Relaxed structures from a DFT study of Ti on Ga's site at the threading screw (c-type) dislocation in GaN (P63mc)

They can include metastable forms and reference structures, such as a clean host or a free molecule. Learned potentials proposed many of the starting structures, and made any amorphous part.

The defect in the dipole's cell (Ga335N336Ti), relaxed in r2SCAN:
672
Lattice="17.5781 -19.2567 2.5678 20.6375 19.2567 -2.5087 0 0 10.3674" pbc="T T T"
N 15.38 13.301 -1.392
N 16.967 10.535 -1.339
N 23.312 10.563 -1.305
N 24.894 13.329 -1.293
N 20.139 10.553 -1.244
N 18.546 13.314 -1.19
N 21.721 13.324 -1.162
N 23.29 16.094 -0.992
Ga 13.752 8.7 -0.917
Ga 26.519 8.728 -0.889
N 20.114 16.085 -0.949
Ga 15.348 11.454 -0.8
Ga 15.345 5.95 -0.659
Ga 24.92 5.987 -0.677
Ga 16.942 8.704 -0.684
Ga 23.328 8.728 -0.668
Ga 24.923 11.476 -0.733
Ga 20.135 8.718 -0.598
Ga 18.536 11.46 -0.619
Ga 21.73 11.47 -0.598
Ga 16.934 14.209 -0.573
Ga 18.541 5.965 -0.509
Ga 21.732 5.979 -0.512
Ga 20.126 14.213 -0.461
Ga 23.32 14.221 -0.511
N 4.247 3.241 -0.252
Ga 16.953 3.215 -0.326
Ga 20.143 3.227 -0.276
Ga 23.323 3.246 -0.341
Ga 18.515 16.956 -0.242
Ga 21.702 16.963 -0.226
Ga 12.197 0.464 0.02
Ga 15.384 0.469 -0.007
Ga 18.568 0.474 0.007
Ga 21.739 0.487 0.017
Ga 24.88 0.519 -0.004
N 32.81 3.209 -0.001
N 7.493 3.23 0.055
N 9.262 0.386 0.232
Ga 2.632 2.284 0.231
Ga 17.007 -2.278 0.326
Ga 23.388 -2.258 0.387
Ga 5.829 2.283 0.351
Ga 34.455 2.256 0.381
N 28.251 -3.169 0.489
Ga 13.822 -2.279 0.482
N 9.052 5.951 0.501
N 31.228 5.962 0.473
Ga 26.567 -2.233 0.621
Ga 31.251 2.235 0.641
N 29.578 3.205 0.642
N 10.621 8.705 0.696
N 29.655 8.729 0.734
Ga 24.987 -5.011 0.788
N 8.946 -3.146 0.774
N 10.738 3.214 0.803
Ga 32.865 5.01 0.847
N 7.428 -5.926 0.917
Ga 12.237 -5.019 0.909
Ga 10.631 -2.241 0.936
Ga 9.052 2.383 0.867
Ga 7.397 5.028 0.871
N 28.063 5.963 0.928
N 12.223 5.945 0.97
N 13.794 8.698 1.038
Ga 10.643 -7.77 1.141
Ga 26.575 -7.78 1.083
N 31.379 -3.165 1.147
Ga 8.991 7.778 1.15
N 26.484 8.731 1.066
Ga 28.155 -4.996 1.19
N 15.392 11.442 1.153
N 24.898 11.496 1.222
N 5.811 -3.164 1.314
N 26.492 3.174 1.341
Ga 29.709 5.015 1.31
N 15.373 5.921 1.298
N 24.902 5.956 1.278
N 16.965 8.688 1.27
N 23.313 8.722 1.286
N 18.553 11.465 1.334
Ga 29.743 -7.788 1.446
Ga 9.059 -4.984 1.362
N 13.802 3.137 1.437
Ga 10.585 5.023 1.388
N 18.552 5.934 1.446
N 21.729 5.948 1.443
N 20.138 8.707 1.355
N 21.725 11.481 1.355
N 16.977 14.226 1.38
N 23.308 14.253 1.444
Ga 7.474 -7.771 1.497
N 34.518 -3.17 1.517
Ga 29.737 -2.202 1.537
Ga 12.167 7.786 1.536
Ga 28.111 7.8 1.543
N 20.138 14.237 1.492
N 16.973 3.165 1.631
N 23.331 3.184 1.615
Ga 13.759 10.536 1.646
Ga 31.329 -5.034 1.684
N 7.161 -0.371 1.662
N 28.245 0.358 1.723
N 20.153 3.179 1.68
Ga 26.52 10.564 1.714
N 18.547 16.994 1.712
N 21.712 17.002 1.728
Ga 5.873 -5.031 1.783
N 4.162 -0.39 1.804
Ga 28.125 2.295 1.842
Ga 26.527 5.055 1.815
Ga 15.348 7.782 1.839
Ga 24.928 7.81 1.847
Ga 15.371 13.256 1.84
Ga 7.393 -2.253 1.888
N 1.021 -0.409 1.852
N 32.875 -0.375 1.866
N 36.065 -0.411 1.92
N 15.414 0.394 1.949
Ga 13.753 5.027 1.867
Ga 16.952 10.527 1.891
Ga 23.332 10.56 1.925
Ga 24.927 13.318 1.935
N 12.251 0.286 1.976
N 18.589 0.418 1.963
N 21.775 0.425 1.974
N 24.977 0.414 1.959
Ga 18.545 7.791 1.996
Ga 21.737 7.806 2
Ga 20.14 10.547 1.987
Ga 18.543 13.287 2.039
N 29.535 -0.283 2.051
Ga 12.231 2.218 2.053
Ga 16.95 5.042 2.097
Ga 23.336 5.061 2.084
Ga 21.732 13.302 2.067
Ga 4.247 -2.28 2.186
Ga 32.902 -2.293 2.15
N 2.618 2.352 2.187
Ga 20.145 5.053 2.163
Ga 23.32 16.056 2.235
N 15.397 -16.031 2.304
N 18.609 -16.023 2.25
N 17.018 -2.337 2.28
N 20.21 -2.325 2.265
N 23.414 -2.321 2.346
Ga 8.805 0.344 2.308
Ga 15.381 2.289 2.317
Ga 24.939 2.316 2.284
N 34.444 2.341 2.341
N 5.803 2.381 2.3
Ga 20.126 16.041 2.279
N 13.838 -2.363 2.433
Ga 18.564 2.303 2.398
Ga 21.751 2.312 2.397
N 17.001 -13.291 2.505
N 20.211 -13.285 2.513
N 18.615 -5.07 2.489
N 21.813 -5.061 2.539
N 18.608 -10.547 2.607
N 17.013 -7.814 2.633
N 20.21 -7.806 2.619
N 15.42 -5.081 2.587
N 26.648 -2.338 2.6
Ga 2.6 0.459 2.588
Ga 5.716 0.473 2.583
N 31.232 2.421 2.631
N 13.788 -13.295 2.653
N 23.425 -13.289 2.692
N 15.402 -10.555 2.689
N 21.815 -10.545 2.689
N 25.012 -5.048 2.743
Ga 17.005 -0.449 2.701
Ga 20.184 -0.44 2.705
Ga 23.374 -0.428 2.734
Ga 34.478 0.439 2.686
Ga 37.653 0.449 2.665
Ga 31.362 0.542 2.685
Ga 17.013 -16.979 2.8
N 13.812 -7.817 2.799
N 23.414 -7.798 2.761
Ga 13.845 -0.458 2.754
Ga 26.581 -0.424 2.757
N 8.963 2.27 2.822
N 7.423 5.061 2.824
N 32.847 5.077 2.803
N 12.198 -10.54 2.91
N 25.017 -10.549 2.918
N 12.232 -5.092 2.86
N 10.678 -2.422 2.896
N 26.604 -7.796 3.039
Ga 18.617 -3.192 2.981
Ga 21.807 -3.182 3.018
Ga 4.202 3.208 2.974
Ga 15.412 -14.236 3.125
Ga 18.606 -14.229 3.061
Ga 21.797 -14.226 3.147
N 10.608 -7.773 3.098
N 28.204 -5.061 3.148
Ga 15.443 -3.205 3.068
Ga 10.717 -0.535 3.106
N 9.033 7.769 3.108
Ga 17.009 -11.48 3.237
Ga 20.207 -11.472 3.24
Ga 17.027 -5.953 3.205
Ga 20.212 -5.942 3.184
Ga 25.006 -3.162 3.193
Ga 32.871 3.194 3.221
Ga 15.422 -8.725 3.343
Ga 18.614 -8.713 3.255
Ga 21.806 -8.708 3.324
Ga 23.398 -5.937 3.315
N 9.009 -4.992 3.322
Ga 7.378 3.178 3.268
N 10.628 4.973 3.35
N 29.63 5.033 3.271
Ga 13.819 -11.479 3.388
Ga 23.392 -11.472 3.404
N 29.787 -7.798 3.403
Ga 13.848 -5.972 3.385
Ga 12.3 -3.239 3.364
Ga 24.982 -8.711 3.541
N 7.432 -7.755 3.454
N 29.933 -2.483 3.48
N 12.206 7.754 3.494
N 28.066 7.796 3.5
Ga 12.231 -8.709 3.571
Ga 26.563 -5.949 3.609
N 31.418 -5.087 3.632
N 13.792 10.53 3.602
Ga 10.644 -11.473 3.68
Ga 10.651 -5.934 3.726
N 5.843 -4.98 3.741
Ga 28.196 -3.232 3.713
Ga 8.983 5.925 3.725
Ga 31.285 5.941 3.698
N 26.486 10.564 3.669
N 7.427 -2.172 3.846
N 27.952 2.251 3.797
N 13.798 4.986 3.825
N 26.46 5.042 3.77
N 15.378 7.764 3.794
N 24.894 7.803 3.801
N 16.967 10.535 3.844
N 15.38 13.301 3.792
Ga 9.059 -8.698 3.9
Ga 28.155 -8.713 3.87
Ga 29.626 3.21 3.879
N 18.553 7.78 3.949
Ga 10.577 8.7 3.923
N 20.139 10.553 3.94
N 23.312 10.563 3.879
N 24.894 13.329 3.89
Ga 29.753 -5.968 4.035
Ga 9.077 -3.165 3.979
N 12.245 2.176 3.998
Ga 10.568 3.139 3.997
N 23.304 5.04 4.037
N 21.724 7.796 3.953
Ga 29.698 8.718 3.961
N 18.546 13.314 3.994
N 21.721 13.324 4.022
Ga 7.475 -5.931 4.145
N 32.988 -2.267 4.098
N 4.253 -2.232 4.141
Ga 29.727 -0.702 4.126
N 16.968 5.012 4.051
N 20.139 5.028 4.116
N 24.87 2.283 4.235
Ga 12.156 5.932 4.197
Ga 28.104 5.972 4.157
N 20.114 16.084 4.235
N 23.29 16.093 4.191
N 15.385 2.246 4.271
Ga 13.752 8.7 4.266
Ga 26.519 8.728 4.295
Ga 31.393 -3.305 4.398
N 18.559 2.265 4.352
N 21.726 2.276 4.351
Ga 15.348 11.454 4.383
Ga 5.894 -3.176 4.539
N 2.643 0.501 4.54
N 5.847 0.535 4.515
Ga 15.345 5.95 4.525
Ga 24.92 5.987 4.507
Ga 16.942 8.704 4.5
Ga 23.328 8.728 4.516
Ga 24.923 11.476 4.45
N 31.308 0.407 4.64
N 34.493 0.481 4.64
N 37.671 0.491 4.619
Ga 26.503 3.255 4.568
Ga 20.135 8.718 4.586
Ga 18.536 11.46 4.564
Ga 21.73 11.47 4.586
Ga 16.934 14.209 4.61
Ga 34.523 -3.23 4.744
N 13.778 -0.509 4.71
N 16.978 -0.49 4.656
N 20.159 -0.481 4.659
N 23.314 -0.477 4.686
N 26.4 -0.478 4.716
Ga 13.744 3.2 4.66
Ga 18.541 5.965 4.675
Ga 21.732 5.98 4.672
Ga 20.126 14.213 4.723
Ga 23.32 14.221 4.673
N 17.005 -16.917 4.757
Ga 23.323 3.246 4.842
N 18.602 -3.225 4.936
Ga 7.505 -0.405 4.901
Ga 28.009 0.511 4.926
N 4.247 3.24 4.932
Ga 16.953 3.215 4.858
Ga 20.143 3.227 4.908
Ga 18.515 16.956 4.942
N 18.604 -14.175 5.015
N 15.395 -3.231 5.025
N 21.808 -3.22 4.975
Ga 4.256 -0.451 5.038
Ga 21.702 16.963 4.958
N 15.404 -14.182 5.08
N 21.802 -14.166 5.101
N 20.215 -5.959 5.142
Ga 1.055 -0.464 5.081
Ga 32.891 -0.506 5.079
Ga 36.083 -0.477 5.146
N 10.464 -0.406 5.087
N 17.006 -11.444 5.195
N 20.21 -11.438 5.198
N 18.612 -8.703 5.221
N 17.008 -5.964 5.163
N 25.02 -3.214 5.154
Ga 12.197 0.464 5.204
Ga 15.384 0.47 5.177
Ga 18.568 0.475 5.19
Ga 21.739 0.487 5.201
Ga 24.88 0.519 5.179
N 7.493 3.23 5.239
N 32.81 3.209 5.183
N 13.804 -11.444 5.343
N 15.407 -8.705 5.303
N 21.816 -8.702 5.284
N 13.797 -5.963 5.342
N 23.422 -5.96 5.272
N 12.167 -3.206 5.327
N 23.412 -11.447 5.359
N 9.262 0.386 5.416
Ga 2.632 2.283 5.414
Ga 15.414 -16.066 5.529
Ga 18.6 -16.057 5.478
N 12.199 -8.703 5.528
N 25.018 -8.715 5.498
Ga 17.007 -2.277 5.508
Ga 20.198 -2.271 5.491
Ga 5.829 2.283 5.534
N 10.606 -11.465 5.637
N 26.623 -5.954 5.568
Ga 23.388 -2.257 5.57
Ga 34.455 2.255 5.565
Ga 17.009 -13.313 5.73
Ga 20.195 -13.305 5.738
N 10.59 -5.935 5.685
Ga 18.612 -5.023 5.715
N 28.251 -3.169 5.672
Ga 13.822 -2.279 5.665
N 9.052 5.951 5.684
N 31.228 5.962 5.657
Ga 18.607 -10.558 5.811
N 28.2 -8.726 5.827
Ga 17.009 -7.783 5.835
Ga 20.216 -7.777 5.822
Ga 15.419 -5.03 5.813
Ga 21.807 -5.019 5.763
Ga 26.567 -2.233 5.805
Ga 31.251 2.235 5.824
N 29.578 3.205 5.825
Ga 13.827 -13.308 5.879
Ga 23.381 -13.305 5.917
Ga 15.416 -10.552 5.913
Ga 21.8 -10.545 5.913
N 9.019 -8.7 5.856
N 10.621 8.706 5.879
N 29.655 8.729 5.918
Ga 13.824 -7.788 6.025
Ga 23.4 -7.779 5.985
N 29.793 -5.952 5.991
Ga 24.987 -5.01 5.971
N 8.946 -3.146 5.958
N 10.738 3.214 5.987
Ga 32.864 5.009 6.031
Ga 24.985 -10.552 6.145
Ga 12.232 -10.548 6.136
N 7.428 -5.926 6.101
Ga 12.238 -5.019 6.092
Ga 10.631 -2.241 6.12
Ga 9.052 2.382 6.05
Ga 7.398 5.027 6.055
N 28.063 5.963 6.112
N 12.223 5.945 6.154
N 13.794 8.698 6.222
N 26.484 8.731 6.25
Ga 10.644 -7.77 6.324
Ga 26.574 -7.779 6.266
N 31.379 -3.165 6.33
Ga 8.992 7.777 6.334
N 15.392 11.442 6.336
Ga 28.155 -4.996 6.373
N 24.898 11.496 6.405
Ga 9.059 -4.983 6.545
N 5.811 -3.164 6.497
N 26.492 3.174 6.525
Ga 29.708 5.014 6.494
N 15.373 5.921 6.482
N 24.902 5.955 6.461
N 16.965 8.688 6.454
N 20.138 8.707 6.539
N 23.313 8.722 6.47
N 18.553 11.465 6.518
N 21.725 11.481 6.539
Ga 29.743 -7.788 6.63
N 13.802 3.136 6.621
Ga 10.585 5.023 6.572
N 18.552 5.934 6.63
N 21.729 5.948 6.627
N 16.977 14.226 6.564
N 23.308 14.253 6.627
Ga 7.474 -7.771 6.68
N 34.518 -3.17 6.701
Ga 29.737 -2.202 6.721
Ga 12.167 7.786 6.72
Ga 28.111 7.8 6.727
N 20.138 14.237 6.676
N 7.161 -0.371 6.846
N 16.973 3.165 6.815
N 23.331 3.184 6.799
Ga 13.759 10.536 6.83
Ga 31.329 -5.034 6.867
N 28.245 0.358 6.907
N 20.153 3.179 6.864
Ga 26.52 10.564 6.898
N 18.547 16.994 6.895
N 21.712 17.002 6.912
Ga 5.873 -5.031 6.966
N 1.021 -0.409 7.036
N 4.162 -0.39 6.988
N 32.875 -0.375 7.05
Ga 28.125 2.295 7.026
Ga 26.527 5.055 6.999
Ga 15.348 7.782 7.022
Ga 24.928 7.81 7.03
Ga 15.371 13.256 7.023
Ga 7.393 -2.253 7.071
N 36.065 -0.411 7.104
N 15.414 0.393 7.133
N 18.589 0.418 7.146
N 24.977 0.414 7.143
Ga 13.753 5.027 7.051
Ga 16.952 10.527 7.075
Ga 23.332 10.56 7.109
Ga 24.927 13.318 7.118
N 29.535 -0.283 7.235
N 12.251 0.286 7.16
N 21.775 0.425 7.158
Ga 12.231 2.218 7.237
Ga 18.545 7.791 7.18
Ga 21.737 7.806 7.184
Ga 20.14 10.547 7.17
Ga 18.543 13.287 7.223
Ga 32.902 -2.293 7.334
Ga 16.95 5.042 7.281
Ga 20.145 5.052 7.346
Ga 23.336 5.061 7.268
Ga 21.732 13.302 7.251
N 18.609 -16.023 7.434
Ga 4.247 -2.28 7.37
N 20.21 -2.326 7.448
N 2.619 2.352 7.37
Ga 23.32 16.057 7.419
N 15.397 -16.032 7.487
N 17.017 -2.337 7.464
N 23.415 -2.322 7.53
Ga 8.805 0.343 7.492
Ga 15.381 2.289 7.501
Ga 24.939 2.316 7.468
N 34.444 2.341 7.524
N 5.803 2.38 7.484
Ga 20.126 16.041 7.463
N 13.837 -2.364 7.617
Ga 18.564 2.302 7.581
Ga 21.751 2.312 7.581
N 17.001 -13.293 7.686
N 20.21 -13.285 7.695
N 18.615 -5.07 7.671
N 21.815 -5.062 7.72
N 13.789 -13.296 7.837
N 18.607 -10.542 7.799
N 17.023 -7.82 7.825
N 20.203 -7.81 7.811
N 15.419 -5.083 7.769
N 26.649 -2.338 7.784
Ga 37.653 0.449 7.849
Ga 2.6 0.459 7.772
Ga 5.716 0.473 7.766
N 31.232 2.421 7.815
N 23.424 -13.289 7.875
N 15.401 -10.555 7.87
N 21.816 -10.545 7.87
N 23.415 -7.797 7.942
N 25.012 -5.048 7.927
Ga 13.845 -0.458 7.938
Ga 17.005 -0.448 7.885
Ga 20.184 -0.439 7.889
Ga 23.374 -0.427 7.917
Ga 26.581 -0.424 7.94
Ga 34.478 0.438 7.87
Ga 31.362 0.542 7.869
Ga 17.013 -16.98 7.984
N 13.812 -7.816 7.98
N 12.232 -5.092 8.044
N 8.963 2.27 8.006
N 7.423 5.061 8.008
N 32.846 5.076 7.987
N 12.198 -10.54 8.093
N 25.017 -10.548 8.101
N 10.678 -2.423 8.08
Ga 18.606 -14.232 8.245
N 26.604 -7.796 8.222
Ga 18.617 -3.187 8.165
Ga 21.808 -3.179 8.202
Ga 4.203 3.207 8.159
Ga 15.409 -14.24 8.309
Ga 21.799 -14.229 8.331
N 10.608 -7.772 8.281
N 28.204 -5.061 8.332
Ga 15.441 -3.203 8.252
Ga 10.717 -0.535 8.29
N 9.033 7.768 8.291
Ga 16.989 -11.499 8.43
Ga 20.227 -11.49 8.434
Ti 18.615 -8.715 8.424
Ga 17.024 -5.928 8.397
Ga 20.216 -5.916 8.376
Ga 25.007 -3.162 8.377
Ga 32.871 3.193 8.405
Ga 15.397 -8.736 8.539
Ga 21.831 -8.719 8.52
Ga 23.4 -5.936 8.501
N 9.008 -4.992 8.506
Ga 12.299 -3.239 8.548
Ga 7.378 3.177 8.452
N 10.629 4.973 8.534
N 29.63 5.033 8.455
Ga 13.814 -11.482 8.573
Ga 23.397 -11.475 8.589
N 7.432 -7.755 8.637
N 29.788 -7.798 8.587
Ga 13.847 -5.972 8.572
Ga 24.987 -8.712 8.725
N 29.933 -2.483 8.664
N 12.206 7.754 8.678
N 28.066 7.795 8.683
Ga 12.228 -8.709 8.756
Ga 26.564 -5.948 8.793
N 31.418 -5.087 8.816
N 13.792 10.53 8.786
Ga 10.643 -11.474 8.864
Ga 10.65 -5.934 8.91
N 5.843 -4.98 8.925
Ga 28.196 -3.232 8.897
Ga 8.983 5.925 8.909
Ga 31.285 5.941 8.882
N 26.486 10.564 8.853
N 7.427 -2.172 9.03
N 27.952 2.251 8.981
N 13.798 4.986 9.008
N 26.46 5.042 8.953
N 15.378 7.764 8.978
N 24.894 7.803 8.984
Ga 9.058 -8.698 9.084
Ga 28.156 -8.713 9.054
Ga 29.626 3.21 9.063
N 18.553 7.78 9.133
N 21.724 7.795 9.137
Ga 10.577 8.7 9.107
Ga 29.698 8.718 9.145
Ga 29.753 -5.968 9.218
Ga 9.076 -3.165 9.163
N 12.245 2.176 9.182
Ga 10.568 3.138 9.181
N 16.968 5.012 9.235
N 23.304 5.04 9.221
Ga 7.475 -5.931 9.329
N 32.988 -2.267 9.282
N 4.253 -2.232 9.325
Ga 29.727 -0.702 9.31
N 20.139 5.027 9.299
Ga 28.104 5.971 9.341
N 24.87 2.283 9.419
Ga 12.157 5.932 9.381
N 15.385 2.246 9.455
N 18.559 2.265 9.535
N 21.726 2.275 9.534
Ga 31.393 -3.305 9.581
Ga 5.894 -3.176 9.722
N 2.643 0.502 9.724
N 5.847 0.535 9.699
N 16.979 -0.491 9.839
N 20.159 -0.482 9.842
N 31.308 0.407 9.823
N 34.493 0.481 9.824
N 37.671 0.491 9.803
Ga 13.744 3.2 9.844
Ga 26.503 3.255 9.752
N 17.005 -16.917 9.941
Ga 34.523 -3.23 9.927
N 13.778 -0.51 9.893
N 23.314 -0.478 9.87
N 26.4 -0.479 9.9
N 18.602 -3.227 10.119
Ga 7.505 -0.405 10.084
Ga 28.009 0.511 10.11
N 18.604 -14.175 10.199
N 15.395 -3.233 10.208
N 21.807 -3.221 10.158
Ga 4.256 -0.451 10.222
N 15.404 -14.183 10.263
N 21.802 -14.166 10.284
N 17.008 -5.967 10.345
N 20.215 -5.962 10.324
N 25.02 -3.215 10.338
Ga 1.055 -0.463 10.264
Ga 32.891 -0.506 10.262
Ga 36.083 -0.477 10.329
N 10.464 -0.406 10.271
N 17.005 -11.446 10.377
N 20.21 -11.44 10.38
N 18.611 -8.705 10.357
N 13.804 -11.445 10.527
N 23.412 -11.448 10.542
N 15.405 -8.708 10.485
N 21.818 -8.705 10.467
N 13.798 -5.964 10.526
N 23.422 -5.961 10.456
N 12.168 -3.206 10.511
Ga 15.413 -16.067 10.714
Ga 18.6 -16.058 10.662
N 12.198 -8.704 10.711
N 25.019 -8.716 10.681
Ga 20.198 -2.272 10.676
N 10.606 -11.465 10.82
N 26.623 -5.955 10.752
Ga 17.008 -13.317 10.919
Ga 20.196 -13.309 10.928
N 10.59 -5.936 10.869
Ga 18.612 -5.024 10.906
Ga 18.607 -10.575 11.029
N 9.019 -8.7 11.04
N 28.2 -8.726 11.011
Ga 20.229 -7.772 11.041
Ga 15.418 -5.03 11.003
Ga 21.809 -5.018 10.953
Ga 13.826 -13.309 11.064
Ga 23.381 -13.306 11.102
Ga 15.415 -10.555 11.105
Ga 21.802 -10.548 11.105
Ga 16.996 -7.778 11.055
Ga 13.821 -7.789 11.214
Ga 23.403 -7.78 11.175
N 29.793 -5.952 11.175
Ga 24.986 -10.553 11.33
Ga 12.231 -10.549 11.322
